Relaxed structures from a DFT study of SiMe3(NHSiMe3) adsorbed on bare Ru(0001)

They can include metastable forms and reference structures, such as a clean host or a free molecule. Learned potentials proposed many of the starting structures, and made any amorphous part.

A slab (C6H19NRu64Si2), relaxed in r2SCAN+rVV10 with the first 32 atoms held:
92
Lattice="10.788 0 0 -5.394 9.3427 0 0 0 30" pbc="T T F"
Ru 0 1.557 5
Ru 2.697 1.557 5
Ru 5.394 1.557 5
Ru 8.091 1.557 5
Ru -1.349 3.893 5
Ru 1.349 3.893 5
Ru 4.045 3.893 5
Ru 6.743 3.893 5
Ru -2.697 6.229 5
Ru 0 6.229 5
Ru 2.697 6.229 5
Ru 5.394 6.229 5
Ru -4.045 8.564 5
Ru -1.349 8.564 5
Ru 1.349 8.564 5
Ru 4.045 8.564 5
Ru 1.349 0.779 7.126
Ru 4.045 0.779 7.126
Ru 6.743 0.779 7.126
Ru 9.44 0.779 7.126
Ru 0 3.114 7.126
Ru 2.697 3.114 7.126
Ru 5.394 3.114 7.126
Ru 8.091 3.114 7.126
Ru -1.349 5.45 7.126
Ru 1.349 5.45 7.126
Ru 4.045 5.45 7.126
Ru 6.743 5.45 7.126
Ru -2.697 7.786 7.126
Ru 0 7.786 7.126
Ru 2.697 7.786 7.126
Ru 5.394 7.786 7.126
Ru 5.401 1.549 9.249
Ru 2.703 1.551 9.242
Ru 8.102 1.552 9.238
Ru 1.361 3.889 9.249
Ru 4.049 3.887 9.248
Ru 0.008 6.223 9.235
Ru 2.704 6.221 9.25
Ru 5.404 6.224 9.238
Ru 1.353 8.559 9.246
Ru 4.058 8.56 9.249
Ru 0.011 1.549 9.258
Ru -1.341 3.892 9.253
Ru 6.753 3.887 9.25
Ru -2.686 6.221 9.253
Ru -4.039 8.563 9.258
Ru -1.338 8.562 9.251
Ru 9.431 0.747 11.29
Ru 1.347 0.775 11.306
Ru 4.064 0.803 11.295
Ru 6.746 0.775 11.297
Ru 0.009 3.123 11.332
Ru 2.723 3.111 11.292
Ru 5.397 3.111 11.297
Ru 8.069 3.118 11.288
Ru -1.347 5.447 11.284
Ru 4.051 5.449 11.298
Ru 6.74 5.425 11.29
Ru 1.36 5.469 11.292
Ru -2.689 7.778 11.331
Ru 0.03 7.78 11.29
Ru 2.702 7.784 11.297
Ru 5.374 7.78 11.29
H -0.62 2.888 13.235
H -2.152 8.262 13.227
H 1.062 3.33 13.841
H -3.441 7.102 13.848
H -5.02 9.142 13.989
C 0.016 3.174 14.117
C -2.583 7.725 14.115
H 8.554 0.795 14.191
H 3.76 1.478 14.196
H -0.401 4.112 14.49
H -1.781 7.08 14.481
N 0.816 0.382 14.697
C 3.651 1.095 15.218
C 8.817 1.157 15.192
Si -0.185 1.683 15.252
Si -3.061 9.118 15.28
H 8.145 1.989 15.417
H 4.622 0.699 15.527
H 8.614 0.348 15.898
H 3.422 1.947 15.862
C 0.315 2.187 16.98
C -3.184 8.425 17.013
H 1.372 2.451 17.053
H -3.965 7.665 17.078
H -0.261 3.065 17.285
H -2.237 7.962 17.306
H 0.113 1.391 17.699
H -3.408 9.203 17.745

A slab (C6H19NRu64Si2), relaxed in r2SCAN+rVV10 with the first 32 atoms held:
92
Lattice="10.788 0 0 -5.394 9.3427 0 0 0 30" pbc="T T F"
Ru 0 1.557 5
Ru 2.697 1.557 5
Ru 5.394 1.557 5
Ru 8.091 1.557 5
Ru -1.349 3.893 5
Ru 1.349 3.893 5
Ru 4.045 3.893 5
Ru 6.743 3.893 5
Ru -2.697 6.229 5
Ru 0 6.229 5
Ru 2.697 6.229 5
Ru 5.394 6.229 5
Ru -4.045 8.564 5
Ru -1.349 8.564 5
Ru 1.349 8.564 5
Ru 4.045 8.564 5
Ru 1.349 0.779 7.126
Ru 4.045 0.779 7.126
Ru 6.743 0.779 7.126
Ru 9.44 0.779 7.126
Ru 0 3.114 7.126
Ru 2.697 3.114 7.126
Ru 5.394 3.114 7.126
Ru 8.091 3.114 7.126
Ru -1.349 5.45 7.126
Ru 1.349 5.45 7.126
Ru 4.045 5.45 7.126
Ru 6.743 5.45 7.126
Ru -2.697 7.786 7.126
Ru 0 7.786 7.126
Ru 2.697 7.786 7.126
Ru 5.394 7.786 7.126
Ru 5.401 1.549 9.242
Ru -1.332 3.885 9.248
Ru 4.059 3.892 9.24
Ru 6.753 3.888 9.247
Ru -2.688 6.229 9.239
Ru 0.011 6.221 9.243
Ru 2.706 6.226 9.231
Ru 5.401 6.223 9.249
Ru -1.348 8.563 9.246
Ru 1.364 8.561 9.241
Ru 4.055 8.562 9.25
Ru 0.014 1.549 9.267
Ru 2.695 1.546 9.268
Ru 8.1 1.551 9.251
Ru 1.351 3.884 9.251
Ru -4.034 8.568 9.268
Ru 4.072 0.735 11.287
Ru 6.72 0.777 11.29
Ru 9.426 0.786 11.314
Ru -0.023 3.14 11.295
Ru 2.716 3.133 11.311
Ru 5.436 3.123 11.278
Ru 8.096 3.124 11.289
Ru -1.342 5.449 11.297
Ru 6.754 5.422 11.282
Ru 1.337 5.474 11.285
Ru 4.052 5.46 11.272
Ru -2.659 7.778 11.291
Ru 0.009 7.787 11.296
Ru 2.683 7.76 11.285
Ru 5.393 7.766 11.307
Ru 1.347 0.77 11.403
H 2.348 3.735 13.165
H 5.192 6.998 13.267
H 3.768 2.535 13.383
H 9.301 1.223 13.464
H 2.202 0.078 13.849
C 3.009 3.161 13.878
N 1.391 0.68 14.018
H 3.078 9.089 14.029
C 9.215 0.5 14.303
H 6.644 6.921 14.283
C 5.614 7.287 14.254
H -0.199 3.345 14.381
H 3.547 3.944 14.418
Si 5.464 9.076 14.745
Si 1.879 2.127 14.926
H 5.021 6.688 14.955
H 8.799 1.094 15.122
C 0.357 3.133 15.302
H 0.667 4.098 15.715
H -0.329 2.674 16.014
H 3.727 1.059 16.164
C 2.878 1.688 16.446
C 5.558 9.022 16.622
H 3.289 2.605 16.878
H 4.704 8.43 16.966
H -4.325 8.525 16.975
H 0.095 0.653 17.106
H 2.319 1.173 17.224

A slab (C6H19NRu64Si2), relaxed in r2SCAN+rVV10 with the first 32 atoms held:
92
Lattice="10.788 0 0 -5.394 9.3427 0 0 0 30" pbc="T T F"
Ru 0 1.557 5
Ru 2.697 1.557 5
Ru 5.394 1.557 5
Ru 8.091 1.557 5
Ru -1.349 3.893 5
Ru 1.349 3.893 5
Ru 4.045 3.893 5
Ru 6.743 3.893 5
Ru -2.697 6.229 5
Ru 0 6.229 5
Ru 2.697 6.229 5
Ru 5.394 6.229 5
Ru -4.045 8.564 5
Ru -1.349 8.564 5
Ru 1.349 8.564 5
Ru 4.045 8.564 5
Ru 1.349 0.779 7.126
Ru 4.045 0.779 7.126
Ru 6.743 0.779 7.126
Ru 9.44 0.779 7.126
Ru 0 3.114 7.126
Ru 2.697 3.114 7.126
Ru 5.394 3.114 7.126
Ru 8.091 3.114 7.126
Ru -1.349 5.45 7.126
Ru 1.349 5.45 7.126
Ru 4.045 5.45 7.126
Ru 6.743 5.45 7.126
Ru -2.697 7.786 7.126
Ru 0 7.786 7.126
Ru 2.697 7.786 7.126
Ru 5.394 7.786 7.126
Ru 5.401 1.549 9.249
Ru 2.705 1.552 9.243
Ru 8.103 1.552 9.24
Ru 1.359 3.888 9.25
Ru 4.049 3.888 9.246
Ru 0.008 6.224 9.236
Ru 2.705 6.22 9.248
Ru 5.405 6.225 9.24
Ru 1.352 8.559 9.245
Ru 0.012 1.549 9.259
Ru -1.342 3.892 9.252
Ru 6.753 3.888 9.252
Ru -2.687 6.221 9.252
Ru -4.039 8.564 9.256
Ru -1.338 8.56 9.25
Ru 4.057 8.559 9.251
Ru 9.431 0.746 11.292
Ru 1.358 0.777 11.306
Ru 4.062 0.802 11.293
Ru 6.752 0.777 11.296
Ru 0.005 3.122 11.331
Ru 2.724 3.114 11.293
Ru 5.392 3.11 11.297
Ru 8.069 3.118 11.289
Ru -1.344 5.446 11.284
Ru 4.05 5.448 11.298
Ru 6.741 5.424 11.291
Ru 1.36 5.468 11.293
Ru -2.694 7.777 11.331
Ru 0.029 7.778 11.29
Ru 2.696 7.782 11.296
Ru 5.376 7.785 11.29
H -0.51 2.581 13.228
H -2.075 7.994 13.235
H 0.709 3.792 13.881
H -3.754 7.565 13.859
H 2.346 1.765 14.008
H 4.943 0.757 14.139
C -0.127 3.132 14.129
C -2.704 7.715 14.124
H 9.769 0.022 14.231
H -0.964 3.74 14.481
H -2.288 6.777 14.497
N 1.907 1.17 14.708
C 4.701 0.393 15.146
Si -2.478 9.212 15.248
C 9.883 0.407 15.252
Si 0.384 1.755 15.298
H -0.015 8.903 15.352
H 8.907 0.78 15.575
H 4.924 1.201 15.847
H 4.746 8.903 15.893
C 0.508 2.46 17.026
C -2.936 8.718 16.99
H 1.273 3.238 17.078
H -3.989 8.447 17.09
H -0.445 2.903 17.326
H -2.346 7.849 17.291
H 2.67 0.181 17.697
H 0.758 1.691 17.759

A slab (C6H19NRu64Si2), relaxed in r2SCAN+rVV10 with the first 32 atoms held:
92
Lattice="10.788 0 0 -5.394 9.3427 0 0 0 30" pbc="T T F"
Ru 0 1.557 5
Ru 2.697 1.557 5
Ru 5.394 1.557 5
Ru 8.091 1.557 5
Ru -1.349 3.893 5
Ru 1.349 3.893 5
Ru 4.045 3.893 5
Ru 6.743 3.893 5
Ru -2.697 6.229 5
Ru 0 6.229 5
Ru 2.697 6.229 5
Ru 5.394 6.229 5
Ru -4.045 8.564 5
Ru -1.349 8.564 5
Ru 1.349 8.564 5
Ru 4.045 8.564 5
Ru 1.349 0.779 7.126
Ru 4.045 0.779 7.126
Ru 6.743 0.779 7.126
Ru 9.44 0.779 7.126
Ru 0 3.114 7.126
Ru 2.697 3.114 7.126
Ru 5.394 3.114 7.126
Ru 8.091 3.114 7.126
Ru -1.349 5.45 7.126
Ru 1.349 5.45 7.126
Ru 4.045 5.45 7.126
Ru 6.743 5.45 7.126
Ru -2.697 7.786 7.126
Ru 0 7.786 7.126
Ru 2.697 7.786 7.126
Ru 5.394 7.786 7.126
Ru 5.399 1.549 9.249
Ru 8.102 1.551 9.242
Ru 1.357 3.887 9.249
Ru 4.052 3.889 9.248
Ru -2.688 6.22 9.243
Ru 0.01 6.223 9.241
Ru 2.706 6.22 9.242
Ru 5.403 6.224 9.242
Ru 1.354 8.559 9.246
Ru 4.057 8.56 9.248
Ru 0.013 1.548 9.257
Ru 2.706 1.551 9.251
Ru -1.34 3.889 9.251
Ru 6.75 3.887 9.25
Ru -4.038 8.566 9.258
Ru -1.341 8.563 9.253
Ru 1.342 0.786 11.321
Ru 4.076 0.794 11.295
Ru 6.745 0.774 11.298
Ru 9.442 0.764 11.296
Ru -0.008 3.115 11.298
Ru 2.709 3.111 11.315
Ru 5.402 3.107 11.294
Ru 8.087 3.115 11.293
Ru -1.332 5.429 11.284
Ru 6.737 5.417 11.287
Ru 1.338 5.468 11.29
Ru 4.065 5.466 11.293
Ru -2.691 7.771 11.326
Ru 0.032 7.786 11.289
Ru 2.7 7.776 11.297
Ru 5.364 7.79 11.289
H -2.109 8.012 13.218
H 2.339 3.683 13.438
H -3.778 7.277 13.592
H -0.604 3.019 13.714
C -2.79 7.544 13.985
H 0.551 0.429 14.192
H -2.293 6.634 14.326
H 3.596 2.978 14.487
C 2.619 3.465 14.49
H 4.56 0.655 14.563
N 1.397 0.778 14.636
C -0.406 3.086 14.795
H 2.721 4.446 14.965
H -0.49 4.142 15.065
Si 1.272 2.411 15.242
H -1.212 2.54 15.293
Si -2.932 8.903 15.269
C 4.16 0.29 15.516
H -0.55 8.863 15.882
H 4.185 1.116 16.229
H 6.221 7.701 16.69
C -3.574 8.13 16.846
C 1.448 2.456 17.107
H -2.914 7.325 17.183
H 2.407 2.068 17.457
H 1.368 3.488 17.46
H 0.657 1.878 17.59
H -3.649 8.862 17.653

A slab (C6H19NRu64Si2), relaxed in r2SCAN+rVV10 with the first 32 atoms held:
92
Lattice="10.788 0 0 -5.394 9.3427 0 0 0 30" pbc="T T F"
Ru 0 1.557 5
Ru 2.697 1.557 5
Ru 5.394 1.557 5
Ru 8.091 1.557 5
Ru -1.349 3.893 5
Ru 1.349 3.893 5
Ru 4.045 3.893 5
Ru 6.743 3.893 5
Ru -2.697 6.229 5
Ru 0 6.229 5
Ru 2.697 6.229 5
Ru 5.394 6.229 5
Ru -4.045 8.564 5
Ru -1.349 8.564 5
Ru 1.349 8.564 5
Ru 4.045 8.564 5
Ru 1.349 0.779 7.126
Ru 4.045 0.779 7.126
Ru 6.743 0.779 7.126
Ru 9.44 0.779 7.126
Ru 0 3.114 7.126
Ru 2.697 3.114 7.126
Ru 5.394 3.114 7.126
Ru 8.091 3.114 7.126
Ru -1.349 5.45 7.126
Ru 1.349 5.45 7.126
Ru 4.045 5.45 7.126
Ru 6.743 5.45 7.126
Ru -2.697 7.786 7.126
Ru 0 7.786 7.126
Ru 2.697 7.786 7.126
Ru 5.394 7.786 7.126
Ru 2.708 1.549 9.242
Ru 0.01 1.552 9.235
Ru 1.357 3.888 9.244
Ru 2.709 6.222 9.249
Ru 5.404 6.211 9.222
Ru -4.033 8.569 9.22
Ru -1.332 8.567 9.249
Ru 4.04 8.565 9.236
Ru 5.401 1.56 9.253
Ru 8.1 1.555 9.256
Ru -1.352 3.897 9.255
Ru 4.07 3.896 9.252
Ru 6.755 3.892 9.252
Ru -2.69 6.212 9.256
Ru 0.008 6.222 9.255
Ru 1.354 8.553 9.252
Ru 6.731 0.741 11.293
Ru 1.364 0.83 11.276
Ru 4.055 0.8 11.289
Ru 9.452 0.76 11.28
Ru 0.042 3.122 11.275
Ru 2.705 3.109 11.294
Ru 5.367 3.115 11.306
Ru 1.363 5.443 11.296
Ru 4.023 5.42 11.297
Ru -1.295 5.454 11.313
Ru -2.684 7.808 11.309
Ru 0.014 7.776 11.291
Ru 2.682 7.773 11.281
Ru 5.398 7.772 11.263
Ru 8.105 3.052 11.378
Ru 6.776 5.517 11.497
C 6.619 7.092 12.993
H 5.732 7.854 13.07
H -3.245 7.749 13.191
N 8.366 2.879 13.594
H -1.423 3.103 13.623
Si 7.488 4.461 13.584
H 3.974 9.15 13.552
H 6.069 0.738 13.688
H 6.476 6.655 13.985
H -1.075 5.468 14.12
H 5.35 3.318 14.161
C 9.51 0.341 14.504
H -0.288 0.805 14.485
C 5.917 4.151 14.591
H 5.248 5.014 14.553
C -2.055 5.458 14.615
C 6.478 0.781 14.71
Si 8.155 1.58 14.797
H -2.318 6.497 14.808
H 1.156 9.088 15.055
H 5.739 1.298 15.324
H 4.109 8.919 15.288
H 6.123 3.921 15.64
H -1.927 4.956 15.579
C 8.458 2.286 16.505
H -1.326 2.711 16.582
H 7.742 3.052 16.804
H 8.394 1.474 17.236

A slab (C6H19NRu64Si2), relaxed in rev-vdW-DF2 with the first 32 atoms held:
92
Lattice="10.8452 0 0 -5.4226 9.3922 0 0 0 30.159" pbc="T T F"
Ru 0 1.565 5.027
Ru 2.711 1.565 5.027
Ru 5.423 1.565 5.027
Ru 8.134 1.565 5.027
Ru -1.356 3.914 5.027
Ru 1.356 3.914 5.027
Ru 4.066 3.914 5.027
Ru 6.779 3.914 5.027
Ru -2.711 6.262 5.027
Ru 0 6.262 5.027
Ru 2.711 6.262 5.027
Ru 5.423 6.262 5.027
Ru -4.066 8.609 5.027
Ru -1.356 8.609 5.027
Ru 1.356 8.609 5.027
Ru 4.066 8.609 5.027
Ru 1.356 0.783 7.164
Ru 4.066 0.783 7.164
Ru 6.779 0.783 7.164
Ru 9.49 0.783 7.164
Ru 0 3.131 7.164
Ru 2.711 3.131 7.164
Ru 5.423 3.131 7.164
Ru 8.134 3.131 7.164
Ru -1.356 5.479 7.164
Ru 1.356 5.479 7.164
Ru 4.066 5.479 7.164
Ru 6.779 5.479 7.164
Ru -2.711 7.827 7.164
Ru 0 7.827 7.164
Ru 2.711 7.827 7.164
Ru 5.423 7.827 7.164
Ru 0.009 1.558 9.302
Ru 2.716 1.561 9.29
Ru 5.428 1.56 9.296
Ru 8.143 1.562 9.286
Ru -1.352 3.914 9.299
Ru 1.366 3.911 9.298
Ru 4.069 3.909 9.296
Ru 6.787 3.909 9.298
Ru -2.702 6.255 9.3
Ru 0.007 6.257 9.287
Ru 2.717 6.256 9.297
Ru 5.431 6.258 9.288
Ru -4.062 8.61 9.303
Ru -1.346 8.608 9.298
Ru 1.358 8.606 9.294
Ru 4.076 8.607 9.296
Ru -1.357 5.485 11.349
Ru 1.36 0.774 11.362
Ru 4.074 0.797 11.358
Ru 6.783 0.783 11.359
Ru 9.48 0.754 11.352
Ru 0.005 3.139 11.391
Ru 2.734 3.129 11.354
Ru 5.424 3.127 11.358
Ru 8.111 3.133 11.35
Ru 1.366 5.497 11.354
Ru 4.07 5.478 11.359
Ru 6.777 5.467 11.355
Ru -2.709 7.824 11.376
Ru 0.016 7.821 11.355
Ru 2.713 7.828 11.358
Ru 5.412 7.825 11.355
H -0.501 2.725 13.297
H -2.397 8.189 13.516
H 1.061 3.386 14.039
C -0.004 3.175 14.211
H 3.706 1.531 14.326
H -5.044 9.22 14.267
H 8.553 0.826 14.393
H -0.539 4.104 14.456
H -3.4 7.036 14.479
C -2.608 7.797 14.543
H -1.678 7.314 14.881
N 0.767 0.414 15.014
C 3.616 1.242 15.388
C 8.802 1.244 15.384
Si -0.243 1.758 15.455
H 8.13 2.101 15.553
Si -3.092 9.281 15.594
H 4.609 0.906 15.728
H 3.359 2.149 15.957
H 8.578 0.473 16.137
C 0.225 2.398 17.156
H 1.283 2.692 17.217
H -0.379 3.287 17.392
C -3.164 8.755 17.398
H -3.929 7.979 17.552
H -2.193 8.343 17.716
H 0.032 1.644 17.933
H 2.024 0.207 18.062

A slab (C6H19NRu64Si2), relaxed in vdW-DF2 with the first 32 atoms held:
92
Lattice="11.1785 0 0 -5.5893 9.6809 0 0 0 31.086" pbc="T T F"
Ru 0 1.613 5.181
Ru 2.795 1.613 5.181
Ru 5.589 1.613 5.181
Ru 8.384 1.613 5.181
Ru -1.398 4.034 5.181
Ru 1.398 4.034 5.181
Ru 4.191 4.034 5.181
Ru 6.987 4.034 5.181
Ru -2.795 6.455 5.181
Ru 0 6.455 5.181
Ru 2.795 6.455 5.181
Ru 5.589 6.455 5.181
Ru -4.191 8.874 5.181
Ru -1.398 8.874 5.181
Ru 1.398 8.874 5.181
Ru 4.191 8.874 5.181
Ru 1.398 0.807 7.384
Ru 4.191 0.807 7.384
Ru 6.987 0.807 7.384
Ru 9.782 0.807 7.384
Ru 0 3.227 7.384
Ru 2.795 3.227 7.384
Ru 5.589 3.227 7.384
Ru 8.384 3.227 7.384
Ru -1.398 5.647 7.384
Ru 1.398 5.647 7.384
Ru 4.191 5.647 7.384
Ru 6.987 5.647 7.384
Ru -2.795 8.068 7.384
Ru 0 8.068 7.384
Ru 2.795 8.068 7.384
Ru 5.589 8.068 7.384
Ru 0.007 1.609 9.585
Ru 2.799 1.611 9.58
Ru 5.596 1.61 9.582
Ru 8.389 1.611 9.579
Ru -1.391 4.03 9.582
Ru 1.405 4.029 9.581
Ru 4.197 4.029 9.58
Ru 6.993 4.029 9.582
Ru -2.787 6.451 9.582
Ru 0.005 6.451 9.578
Ru 2.801 6.451 9.581
Ru 5.595 6.451 9.578
Ru -4.186 8.872 9.582
Ru -1.391 8.871 9.582
Ru 1.402 8.871 9.579
Ru 4.199 8.871 9.581
Ru 1.398 0.799 11.709
Ru 4.195 0.807 11.71
Ru 6.987 0.805 11.704
Ru 9.781 0.801 11.708
Ru 0.003 3.23 11.711
Ru 2.8 3.231 11.702
Ru 5.595 3.229 11.704
Ru 8.381 3.229 11.704
Ru -1.395 5.645 11.704
Ru 4.195 5.646 11.706
Ru 6.986 5.645 11.705
Ru 1.4 5.651 11.704
Ru -2.795 8.063 11.707
Ru 0.008 8.064 11.704
Ru 2.795 8.063 11.704
Ru 5.591 8.065 11.705
H 0.299 3.122 14.415
H 9.438 0.705 14.487
H 3.951 1.083 14.451
H -2.594 7.745 14.552
H -4.792 9.401 14.948
C 3.983 1.1 15.549
C 0.295 3.164 15.513
C 9.394 0.878 15.571
C -2.463 7.812 15.639
H 8.614 1.626 15.744
N 1.084 0.248 15.77
H 1.285 3.514 15.824
H -0.44 3.919 15.811
H 5.008 0.861 15.852
H 3.77 2.128 15.86
H -1.426 7.537 15.855
H 3.488 9.62 16.036
H -3.116 7.06 16.093
Si -0.109 1.455 16.236
Si -2.861 9.552 16.27
C -0.196 1.636 18.119
C -2.704 9.599 18.156
H -1.028 2.296 18.383
H 0.712 2.08 18.535
H -1.708 9.252 18.45
H -0.358 0.675 18.612
H 2.761 0.926 18.559
H -3.441 8.952 18.639

A slab (C6H19NRu64Si2), relaxed in rev-vdW-DF2 with the first 32 atoms held:
92
Lattice="10.8452 0 0 -5.4226 9.3922 0 0 0 30.159" pbc="T T F"
Ru 0 1.565 5.027
Ru 2.711 1.565 5.027
Ru 5.423 1.565 5.027
Ru 8.134 1.565 5.027
Ru -1.356 3.914 5.027
Ru 1.356 3.914 5.027
Ru 4.066 3.914 5.027
Ru 6.779 3.914 5.027
Ru -2.711 6.262 5.027
Ru 0 6.262 5.027
Ru 2.711 6.262 5.027
Ru 5.423 6.262 5.027
Ru -4.066 8.609 5.027
Ru -1.356 8.609 5.027
Ru 1.356 8.609 5.027
Ru 4.066 8.609 5.027
Ru 1.356 0.783 7.164
Ru 4.066 0.783 7.164
Ru 6.779 0.783 7.164
Ru 9.49 0.783 7.164
Ru 0 3.131 7.164
Ru 2.711 3.131 7.164
Ru 5.423 3.131 7.164
Ru 8.134 3.131 7.164
Ru -1.356 5.479 7.164
Ru 1.356 5.479 7.164
Ru 4.066 5.479 7.164
Ru 6.779 5.479 7.164
Ru -2.711 7.827 7.164
Ru 0 7.827 7.164
Ru 2.711 7.827 7.164
Ru 5.423 7.827 7.164
Ru 0.008 1.56 9.282
Ru 2.72 1.558 9.289
Ru 5.428 1.57 9.299
Ru 8.142 1.564 9.303
Ru -1.361 3.917 9.305
Ru 1.362 3.909 9.291
Ru 4.09 3.918 9.298
Ru 6.789 3.914 9.303
Ru -2.706 6.246 9.305
Ru 5.43 6.245 9.271
Ru 0.005 6.254 9.301
Ru 2.722 6.256 9.295
Ru -4.056 8.616 9.269
Ru -1.341 8.613 9.296
Ru 1.359 8.599 9.299
Ru 4.06 8.612 9.283
Ru 1.367 0.836 11.339
Ru 9.504 0.765 11.337
Ru 0.039 3.137 11.338
Ru 2.699 7.818 11.342
Ru 5.422 7.818 11.325
Ru 6.765 0.748 11.352
Ru 4.077 0.804 11.35
Ru 2.719 3.127 11.354
Ru 5.396 3.13 11.366
Ru 8.143 3.067 11.444
Ru -1.303 5.482 11.374
Ru 1.369 5.472 11.356
Ru 4.043 5.45 11.359
Ru -2.696 7.85 11.369
Ru 0.01 7.818 11.351
Ru 6.812 5.546 11.552
C 6.66 7.143 13.046
H 5.769 7.913 13.139
H -3.252 7.801 13.254
N 8.399 2.896 13.672
H -1.436 3.113 13.686
Si 7.528 4.495 13.666
H 4.04 9.212 13.695
H 6.269 0.418 13.789
H 6.517 6.687 14.038
H 5.349 3.394 14.238
H -1.074 5.491 14.22
H 5.291 5.102 14.64
C 9.576 0.365 14.651
H -0.278 0.848 14.652
C 5.941 4.215 14.675
C -2.067 5.496 14.704
C 6.53 0.752 14.813
Si 8.192 1.596 14.901
H -2.331 6.548 14.877
H 5.704 1.381 15.173
H 1.145 9.234 15.434
H 4.137 9.001 15.455
H 6.146 3.979 15.732
H -1.962 5.007 15.687
C 8.46 2.338 16.611
H -1.39 2.803 16.689
H 7.709 3.085 16.899
H 8.421 1.525 17.354

A slab (C6H19NRu64Si2), relaxed in vdW-DF2 with the first 32 atoms held:
92
Lattice="11.1785 0 0 -5.5893 9.6809 0 0 0 31.086" pbc="T T F"
Ru 0 1.613 5.181
Ru 2.795 1.613 5.181
Ru 5.589 1.613 5.181
Ru 8.384 1.613 5.181
Ru -1.398 4.034 5.181
Ru 1.398 4.034 5.181
Ru 4.191 4.034 5.181
Ru 6.987 4.034 5.181
Ru -2.795 6.455 5.181
Ru 0 6.455 5.181
Ru 2.795 6.455 5.181
Ru 5.589 6.455 5.181
Ru -4.191 8.874 5.181
Ru -1.398 8.874 5.181
Ru 1.398 8.874 5.181
Ru 4.191 8.874 5.181
Ru 1.398 0.807 7.384
Ru 4.191 0.807 7.384
Ru 6.987 0.807 7.384
Ru 9.782 0.807 7.384
Ru 0 3.227 7.384
Ru 2.795 3.227 7.384
Ru 5.589 3.227 7.384
Ru 8.384 3.227 7.384
Ru -1.398 5.647 7.384
Ru 1.398 5.647 7.384
Ru 4.191 5.647 7.384
Ru 6.987 5.647 7.384
Ru -2.795 8.068 7.384
Ru 0 8.068 7.384
Ru 2.795 8.068 7.384
Ru 5.589 8.068 7.384
Ru 0.008 1.611 9.559
Ru 2.802 1.608 9.573
Ru 5.597 1.615 9.582
Ru 8.392 1.617 9.599
Ru -1.407 4.035 9.593
Ru 1.402 4.03 9.575
Ru 4.218 4.038 9.583
Ru 7.006 4.048 9.603
Ru -2.804 6.434 9.582
Ru 0.008 6.446 9.588
Ru 2.798 6.447 9.579
Ru 5.609 6.439 9.552
Ru -4.179 8.872 9.562
Ru -1.386 8.875 9.58
Ru 1.404 8.866 9.578
Ru 4.19 8.88 9.568
Ru 1.418 0.838 11.681
Ru 4.196 0.817 11.696
Ru 6.977 0.768 11.694
Ru 9.803 0.789 11.676
Ru 0.042 3.228 11.682
Ru 2.797 3.218 11.696
Ru 5.559 3.233 11.712
Ru 1.4 5.64 11.704
Ru 4.164 5.606 11.692
Ru -1.383 5.668 11.708
Ru 5.595 8.045 11.669
Ru -2.746 8.093 11.682
Ru 0.005 8.059 11.698
Ru 2.779 8.066 11.681
Ru 8.396 3.181 11.81
Ru 6.992 5.713 12.108
H 5.62 8.068 13.578
C 6.287 7.154 13.741
H 10.257 0.3 14.175
N 8.636 3.139 14.189
H -1.581 3.495 14.154
H -4.029 7.583 14.247
H 6.923 0.372 14.286
Si 7.535 4.606 14.286
H 5.673 6.601 14.451
H 5.526 3.11 14.678
H -1.89 6.295 15.004
C 10.25 0.807 15.145
H -0.034 1.437 15.19
C 5.961 3.976 15.183
H 5.19 4.748 15.203
C 7.154 0.682 15.311
Si 8.669 1.796 15.416
C -2.685 5.739 15.509
H 6.258 1.144 15.728
H 10.341 0.033 15.915
H 1.765 9.446 15.878
H -3.342 6.463 15.997
H 6.174 3.698 16.22
H -2.228 5.131 16.293
C 8.794 2.501 17.174
H -1.477 3.098 17.305
H 7.941 3.115 17.467
H 8.852 1.663 17.876
